Relaxed structures: amorphous B60Si40 at 2.282 g/cm³

A learned potential made each cell by melting and quenching, and DFT then relaxed it at 0 K.

A cell of the glass, at a fixed density (B60Si40), relaxed in r2SCAN+rVV10:
100
Lattice="10.8843 0 0 0 10.8843 0 0 0 10.8843" pbc="T T T"
B 7.428 0.539 0.104
Si 4.497 9.868 0.185
B 7.79 8.248 0.328
Si 9.451 0.076 0.389
B 5.43 2.591 0.436
Si 8.387 5.082 0.765
Si 3.347 7.891 0.841
B 5.91 1.079 0.877
B 9.245 8.995 0.991
Si 1.364 9.057 0.994
B 7.091 6.914 1.211
B 10.589 7.899 1.159
Si 6.497 3.763 1.556
Si 10.101 1.956 1.662
B 6.972 0.425 1.925
Si 1.522 1.509 1.853
B 5.24 10.72 1.898
Si 5.701 5.87 2.183
B 7.906 8.248 2.233
B 10.531 6.904 2.596
B 9.767 8.53 2.602
B 1.647 10.281 2.682
Si 9.279 5.334 2.882
B 7.55 6.591 2.874
Si 3.515 0.259 2.974
Si 3.75 6.871 3.026
Si 6.638 9.654 3.053
B 8.967 2.307 3.226
B 7.354 3.035 3.18
B 7.451 1.307 3.303
B 8.952 7.321 3.537
Si 2.591 2.936 3.688
Si 1.271 6.628 3.701
Si 10.725 9.942 3.695
B 2.637 5.069 3.914
B 8.706 3.804 4.085
B 4.351 1.888 4.172
B 2.568 9.719 4.243
B 6.151 2.179 4.263
Si 9.101 0.664 4.396
B 3.872 8.292 4.606
B 7.05 3.766 4.746
Si 6.196 5.574 4.804
B 9.662 2.547 4.901
B 2.154 8.098 4.884
B 7.135 0.843 5.032
B 6.503 10.154 5.014
B 4.962 9.564 5.262
Si 3.701 0.29 5.389
Si 0.744 2.633 5.39
Si 1.095 4.957 5.514
Si 3.879 5.344 5.552
Si 9.051 7.303 5.565
Si 0.654 9.288 5.84
B 6.868 2.44 5.916
B 8.419 3.405 5.857
B 3.347 7.296 6.011
B 8.457 1.649 6.078
B 10.26 5.944 6.386
B 4.658 8.341 6.366
B 6.201 9.058 6.402
Si 6.915 7.096 6.555
B 1.707 7.615 6.564
B 10.746 7.556 6.952
B 2.599 0.609 7.072
B 1.118 1.565 7.124
B 0.914 6.179 7.092
Si 4.101 3.581 7.247
B 5.935 2.637 7.302
B 1.073 10.654 7.266
Si 9.045 4.611 7.412
Si 8.779 0.886 7.912
B 2.626 2.172 7.878
Si 3.156 8.326 7.919
Si 7.072 10.023 7.949
B 10.796 0.722 8.233
Si 5.499 0.839 8.288
B 2.446 10.186 8.434
B 3.542 0.765 8.508
B 6.749 2.388 8.721
Si 7.217 5.864 8.662
B 0.599 10.006 8.841
B 0.99 2.118 8.965
Si 4.844 5.097 8.992
Si 10.562 8.132 8.956
Si 10.769 3.927 9.086
Si 1.037 6.023 9.1
B 2.756 1.968 9.612
Si 3.24 6.7 9.645
B 8.027 1.85 9.752
B 0.167 0.436 9.948
B 3.083 0.125 10.038
B 6.332 1.571 10.128
Si 6.693 9.584 10.2
Si 4.032 3.358 10.323
B 1.507 10.309 10.307
B 7.968 6.657 10.499
B 9.413 7.748 10.613
B 1.716 1.12 10.694
Si 9.294 3.118 10.67

A cell of the glass, at a fixed density (B60Si40), relaxed in r2SCAN+rVV10:
100
Lattice="10.8843 0 0 0 10.8843 0 0 0 10.8843" pbc="T T T"
Si 0.771 4.71 0.077
B 7.558 6.723 0.169
Si 4.103 9.71 0.21
B 10.644 0.651 0.271
B 4.698 5.229 0.439
B 10.443 8.512 0.53
B 5.139 1.23 0.847
Si 9.46 2.248 1.076
B 6.514 2.259 1.116
B 3.856 3.857 1.071
B 6.296 5.802 1.072
B 4.688 6.817 1.132
B 6.319 7.543 1.089
Si 9.199 7.129 1.182
B 1.208 10.834 1.179
B 1.105 9.03 1.278
B 10.507 10.084 1.394
B 6.755 0.351 1.459
B 4.911 2.714 1.788
B 5.012 10.675 1.789
B 7.768 1.729 2.188
Si 10.718 3.947 2.189
B 4.12 1.258 2.352
Si 3.312 5.022 2.587
Si 2.194 0.726 2.722
B 6.43 3.007 2.682
B 3.914 6.93 2.79
Si 6.711 4.971 2.86
B 6.252 10.179 2.925
Si 1.717 7.787 2.98
Si 6.514 8.256 2.95
B 7.755 0.249 3.105
B 9.356 6.899 3.118
Si 9.572 10.25 3.239
B 4.985 2.281 3.548
B 10.159 5.429 3.55
Si 0.881 2.36 3.694
B 5.026 5.715 3.843
B 8.289 5.721 3.968
B 0.051 7.077 4.027
B 8.011 7.517 4.034
B 4.993 7.58 4.005
Si 4.726 0.209 4.052
B 9.587 8.381 4.078
Si 7.153 1.943 4.216
B 3.276 7.932 4.34
Si 2.6 9.988 4.537
B 6.726 10.819 4.499
Si 4.1 3.787 4.601
B 9.461 4.646 4.905
Si 10.475 0.853 4.967
Si 1.766 4.023 5.022
B 0.245 5.442 4.995
B 5.568 6.667 5.408
Si 8.614 3.061 5.645
B 4.912 5.165 5.646
B 7.65 6.701 5.575
B 4.501 8.099 5.583
B 10.381 8.176 5.637
B 8.534 8.274 5.567
B 7.994 5.059 5.699
Si 3.291 6.51 5.983
Si 0.679 9.938 6.087
B 0.054 6.568 6.233
Si 7.342 9.847 6.186
B 6.498 5.567 6.437
B 9.59 1.733 6.637
B 9.259 7.124 6.601
Si 5.242 9.119 7.154
Si 1.81 3.741 7.367
Si 8.677 0.252 7.628
Si 1.59 6.127 7.647
Si 10.754 2.587 8.049
B 0.764 10.522 8.038
B 6.365 5.699 8.162
Si 9.992 6.855 8.423
Si 3.969 10.463 8.641
Si 3.547 3.139 8.842
Si 5.844 7.533 8.865
B 10.137 10.308 8.953
B 2.038 10.803 9.1
B 0.535 0.974 9.167
Si 7.263 1.084 9.24
Si 4.882 4.992 9.246
Si 10.003 4.601 9.255
B 1.004 9.443 9.291
Si 4.987 1.344 9.621
Si 7.603 5.191 9.696
B 10.429 8.598 9.659
Si 2.069 6.591 9.996
B 4.076 6.616 10.368
Si 7.723 2.96 10.543
B 1.102 8.312 10.531
B 6.819 8.304 10.5
B 1.503 0.94 10.634
B 9.602 9.983 10.683
Si 2.369 2.93 10.842
B 5.061 8.018 10.763
B 2.105 9.909 10.834
Si 7.585 10.186 10.773

A cell of the glass, at a fixed density (B60Si40), relaxed in r2SCAN+rVV10:
100
Lattice="10.8843 0 0 0 10.8843 0 0 0 10.8843" pbc="T T T"
B 10.696 7.442 0.107
Si 6.795 10.694 0.146
B 1.503 6.726 0.25
Si 1.551 2.067 0.579
B 6.925 4.74 0.639
Si 4.948 3.946 0.877
B 10.577 9.085 0.895
Si 10.293 4.369 0.994
B 0.087 6.222 1.271
Si 4.666 7.331 1.433
B 2.639 7.733 1.353
Si 7.213 2.632 1.536
B 8.326 4.304 1.535
Si 2.767 9.943 1.512
B 8.345 0.853 1.554
B 9.994 7.643 1.701
B 5.641 5.541 1.824
Si 8.037 7.57 1.765
Si 10.465 1.314 1.867
B 6.054 10.139 1.929
B 1.692 6.37 2.004
B 7.385 5.7 2.078
Si 3.271 2.575 2.334
B 5.415 2.356 2.496
B 4.484 10.188 2.621
B 5.382 8.678 2.711
B 10.877 8.719 2.738
Si 0.877 10.51 2.737
Si 2.253 4.609 2.822
B 7.408 10.812 2.829
B 5.591 0.68 2.867
B 0.234 6.961 2.923
B 1.723 7.942 2.912
B 7.1 8.99 2.863
Si 0.186 3.354 2.987
B 7.891 4.409 3.174
B 6.384 5.306 3.444
Si 5.759 3.52 4.218
B 4.525 9.191 4.151
B 7.84 9.663 4.24
B 4.575 0.162 4.251
B 6.198 8.543 4.391
Si 2.876 1.489 4.529
B 1.245 0.296 4.614
Si 6.69 0.598 4.749
Si 2.704 8.194 4.701
Si 9.854 9.081 4.653
Si 8.527 3.721 4.947
Si 10.479 6.684 4.882
Si 6.211 6.569 5.042
Si 2.705 4.919 5.064
Si 10.718 3.012 5.366
B 7.167 2.359 5.501
B 5.528 9.875 5.478
B 3.646 10.049 5.459
B 1.919 9.821 5.578
B 0.208 1.126 5.719
B 4.415 3.971 5.747
B 0.242 10.288 5.748
B 2.913 2.995 5.934
Si 8.447 5.892 5.851
B 4.453 5.839 6.037
B 2.844 6.746 6.137
B 1.152 5.903 6.171
B 1.256 3.921 6.543
B 4.575 9.915 6.923
B 2.922 10.294 6.98
B 4.175 2.967 7.243
B 1.224 9.904 7.195
B 0.058 0.368 7.284
B 4.587 4.736 7.336
Si 7.492 2.294 7.551
B 2.391 2.807 7.613
B 1.815 6.684 7.616
B 0.653 5.241 7.69
B 3.593 6.183 7.705
Si 9.495 5.503 7.939
Si 1.972 0.867 8.07
B 5.512 2.166 8.072
Si 0.908 8.346 8.363
B 3.296 4.038 8.497
Si 9.341 0.674 8.56
B 5.088 3.68 8.639
B 8.568 3.775 8.554
B 1.417 3.968 8.652
B 5.597 5.243 8.704
Si 4.487 9.726 8.876
B 4.483 6.366 9.238
Si 9.643 7.483 9.266
Si 9.936 2.768 9.439
Si 2.4 5.755 9.443
Si 5.246 0.97 9.599
Si 7.253 4.763 9.564
B 4.304 4.602 9.888
Si 5.296 7.924 10.134
Si 3.003 0.404 10.248
B 0.72 3.419 10.241
Si 7.653 8.337 10.399
Si 1.409 8.761 10.663
Si 9.226 10.444 10.817

A cell of the glass, at a fixed density (B60Si40), relaxed in r2SCAN+rVV10:
100
Lattice="10.8843 0 0 0 10.8843 0 0 0 10.8843" pbc="T T T"
B 5.141 7.294 0.022
Si 5.13 0.577 0.138
B 7.555 5.815 0.332
Si 9.869 6.028 0.552
B 2.36 1.479 0.667
B 0.667 8.982 0.75
B 5.664 3.668 0.837
B 4.095 4.483 0.876
Si 9.664 8.331 0.991
Si 0.657 0.243 1.14
Si 2.301 3.491 1.213
B 4.508 6.166 1.216
B 6.309 6.71 1.238
B 2.185 8.339 1.225
B 8.335 1.132 1.516
B 6.844 4.949 1.545
B 8.537 4.876 1.531
B 3.246 9.585 1.875
B 4.374 0.004 1.992
Si 8.96 3.034 1.994
B 10.016 1.188 2.094
B 5.271 4.696 2.119
B 2.538 0.321 2.218
B 1.484 9.603 2.268
Si 3.294 7.198 2.395
Si 6.339 8.106 2.662
B 4.676 9.193 2.667
B 8.7 0.184 2.929
Si 8.464 9.083 2.99
Si 7.204 1.61 3.135
B 10.413 2.577 3.242
Si 4.898 1.37 3.415
Si 1.381 3.357 3.474
Si 4.46 3.675 3.593
B 9.996 1.076 3.94
Si 0.672 9.111 4.142
Si 2.293 1.206 4.163
B 2.77 6.443 4.233
Si 9.944 6.404 4.158
B 9.078 2.548 4.408
B 8.409 0.937 4.494
B 9.649 8.333 4.462
Si 6.314 6.425 4.598
Si 4.77 9.244 4.66
B 1.826 4.854 4.755
B 6.612 8.443 4.798
B 3.534 4.807 4.942
B 0.943 6.301 4.952
B 1.811 7.805 5.134
Si 0.437 0.225 5.198
B 4.42 6.239 5.21
Si 8.272 5.357 5.329
B 3.555 7.763 5.273
B 8.235 8.868 5.342
Si 4.179 0.363 5.682
B 8.664 3.393 5.877
B 9.043 7.448 5.945
B 7.262 7.593 6.137
Si 8.126 10.718 6.077
B 2.566 4.383 6.374
B 1.13 5.364 6.396
B 4.027 5.234 6.596
B 1.126 7.056 6.627
B 1.129 3.719 6.707
B 2.635 7.962 6.734
B 4.112 7.022 6.753
Si 6.154 0.533 7.042
Si 10.291 2.849 7.037
Si 7.142 2.719 7.09
Si 10.101 0.447 7.194
B 2.554 6.204 7.436
Si 5.292 4.038 7.527
Si 10.28 7.525 7.544
Si 3.13 9.819 7.504
Si 5.711 7.975 7.598
B 5.168 9.948 8.136
Si 10.181 9.577 8.789
Si 9.21 5.916 8.973
Si 4.348 2.533 9.111
B 5.659 5.147 9.12
Si 9.997 3.726 9.206
B 2.399 10.522 9.198
B 5.783 6.858 9.284
Si 7.827 2.588 9.375
B 7.242 5.887 9.505
Si 2.304 6.302 9.502
B 4.162 10.328 9.506
B 3.248 1.035 9.969
B 0.937 9.828 10.024
B 4.842 4.116 10.248
B 4.227 5.852 10.23
Si 8.218 9.105 10.211
B 1.635 0.606 10.293
B 6.689 4.345 10.373
B 1.79 8.213 10.409
B 5.948 2.582 10.489
B 6.904 7.369 10.486
Si 0.816 4.697 10.63
Si 7.523 0.526 10.696
Si 3.788 8.822 10.804

A cell of the glass, at a fixed density (B60Si40), relaxed in r2SCAN+rVV10:
100
Lattice="10.8843 0 0 0 10.8843 0 0 0 10.8843" pbc="T T T"
B 5.998 8.564 0.098
Si 3.831 1.996 0.643
Si 2.557 8.733 0.606
B 8.567 9.947 0.753
Si 4.576 10.528 0.8
B 0.637 1.538 0.977
B 0.62 3.324 0.955
B 10.099 7.187 1.076
Si 6.724 0.404 1.413
B 10.011 2.379 1.396
Si 6.031 2.653 1.375
Si 1.284 6.934 1.521
B 2.05 2.436 1.627
B 3.86 5.786 1.683
B 9.235 8.613 1.654
B 2.326 5.293 2.049
Si 9.326 5.535 2.012
Si 6.142 8.005 1.968
B 10.508 0.871 2.342
B 10.434 3.835 2.307
B 9.615 10.275 2.289
B 1.389 3.932 2.448
Si 2.761 10.333 2.367
B 1.453 0.994 2.483
B 4.809 6.755 2.74
B 7.903 8.172 2.811
B 9.814 2.345 3.216
Si 7.589 10.202 3.342
B 1.93 2.518 3.415
B 9.247 9.034 3.383
Si 5.97 3.475 3.511
Si 7.723 6.245 3.495
B 5.868 5.469 3.558
Si 1.956 7.388 3.761
B 0.464 1.52 3.903
B 0.32 3.327 3.862
B 3.933 7.666 4.084
Si 7.933 2.259 4.366
Si 3.817 2.954 4.416
Si 3.735 9.643 4.364
B 4.946 6.413 4.477
B 7.181 0.346 4.949
Si 9.866 8.253 5.175
Si 9.042 6.039 5.405
B 0.943 7.972 5.375
Si 5.303 0.035 5.565
Si 10.649 4.301 5.591
Si 1.44 5.914 5.559
Si 0.607 0.712 5.855
B 4.463 7.041 5.992
Si 2.111 9.579 6.079
B 8.28 0.563 6.15
B 4.101 3.255 6.391
Si 7.742 2.791 6.696
B 4.543 1.501 6.81
B 2.917 6.03 6.837
B 9.761 0.221 6.898
B 1.658 7.49 6.938
Si 5.25 8.753 6.903
B 7.938 5.624 6.974
Si 2.371 2.254 7.055
Si 6.008 6.007 7.123
B 5.728 2.764 7.235
B 9.752 3.493 7.344
B 3.45 7.527 7.392
Si 9.313 9.126 7.367
B 4.971 4.317 7.619
B 3.237 4.492 7.581
B 8.325 1.11 7.75
B 8.612 4.586 8.089
B 3.626 0.994 8.297
B 5.298 1.47 8.422
B 6.185 7.625 8.369
Si 0.268 7.954 8.358
Si 3.214 9.917 8.36
Si 10.146 1.686 8.503
B 7.537 8.882 8.487
Si 6.831 0.046 8.75
B 4.359 8.189 8.688
B 5.43 3.135 8.936
B 2.356 3.602 8.911
B 9.892 3.836 9.036
B 2.371 1.874 9.059
B 4.043 4.217 9.138
B 8.339 1.259 9.466
B 3.958 2.385 9.56
Si 1.322 9.55 9.69
B 8.426 4.513 9.814
B 7.142 7.751 9.842
B 5.295 7.351 9.944
Si 0.881 0.889 9.972
Si 0.755 4.27 10.001
Si 10.864 6.505 10.112
B 7.397 9.388 10.209
Si 6.544 3.969 10.364
B 4.349 8.794 10.389
B 7.856 0.113 10.609
Si 8.758 2.71 10.697
Si 4.65 5.542 10.657
Si 8.509 6.345 10.697

A cell of the glass, at a fixed density (B60Si40), relaxed in r2SCAN+rVV10:
100
Lattice="10.8843 0 0 0 10.8843 0 0 0 10.8843" pbc="T T T"
B 1.113 2.24 0.01
B 0.426 7.601 0.046
B 10.344 10.71 0.042
B 7.507 6.198 0.082
B 1.145 0.468 0.154
B 2.184 8.139 0.238
B 7.219 4.447 0.258
B 3.069 6.517 0.319
B 5.989 5.67 0.812
Si 5.266 1.765 1.002
B 10.872 3.2 1.269
Si 10.878 5.176 1.344
Si 8.585 7.447 1.323
B 9.364 2.328 1.399
B 0.433 10.543 1.563
B 1.316 1.33 1.739
Si 9.221 0.211 1.76
Si 7.522 3.065 1.836
B 2.907 7.592 1.819
Si 0.939 8.606 1.837
Si 2.34 5.452 2.033
Si 7.243 9.458 2.11
Si 3.335 1.558 2.437
B 10.847 2.331 2.691
Si 5.836 5.952 2.842
B 9.704 6.544 2.751
B 0.068 0.653 2.87
B 0.388 5.938 3.204
B 1.755 7.132 3.165
Si 4.481 7.917 3.164
Si 3.352 3.711 3.386
B 0.106 7.628 3.418
Si 8.002 5.864 3.827
B 5.724 9.537 3.779
B 5.111 4.468 4.038
Si 6.987 3.653 4.12
Si 4.374 0.209 4.168
B 0.287 3.17 4.158
B 0.439 4.83 4.475
Si 0.578 0.333 4.726
B 1.889 3.686 4.819
Si 2.945 7.084 4.85
B 0.087 8.356 4.964
B 0.745 2.199 5.456
B 1.748 5.397 5.502
Si 6.414 8.83 5.642
B 0.862 9.611 5.794
Si 10.064 3.631 5.887
Si 4.465 4.93 5.87
B 2.267 8.582 5.916
Si 7.644 6.793 6.023
B 0.104 5.511 6.19
Si 9.924 7.236 6.287
Si 3.409 0.91 6.402
B 2.172 2.588 6.444
Si 7.902 2.867 6.385
B 2.677 4.233 6.366
B 2.244 10.14 6.775
B 0.542 2.601 7.174
B 1.539 5.363 7.197
Si 7.691 10.109 7.178
B 0.589 10.277 7.439
B 8.358 1.141 7.53
B 3.028 8.757 7.465
B 0.119 4.352 7.611
B 5.435 4.867 7.628
Si 5.011 8.705 7.607
B 1.756 3.672 7.839
B 7.028 5.775 7.793
B 6.984 4.033 7.883
Si 10.489 1.031 8.014
Si 4.985 1.478 8.132
Si 1.901 7.139 8.127
Si 10.819 8.492 8.107
B 6.75 0.589 8.323
B 1.916 9.678 8.407
B 5.473 3.425 8.607
Si 5.26 6.636 8.648
B 6.245 9.899 8.887
Si 7.971 8.592 9.038
B 4.308 4.62 9.243
B 7.323 6.705 9.279
Si 10.002 4.575 9.4
B 8.019 5.059 9.398
Si 7.83 1.655 9.568
B 7.079 3.502 9.598
Si 2.371 3.67 9.788
B 10.805 1.217 9.974
B 1.748 6.828 10.08
Si 4.625 0.137 10.17
Si 2.472 10.023 10.287
B 0.257 5.969 10.44
Si 9.863 8.887 10.353
B 4.561 5.933 10.549
B 10.279 2.791 10.606
B 5.988 7.03 10.57
Si 5.291 3.837 10.782
Si 6.15 9.124 10.834
B 9.287 1.269 10.859
B 1.802 5.281 10.858
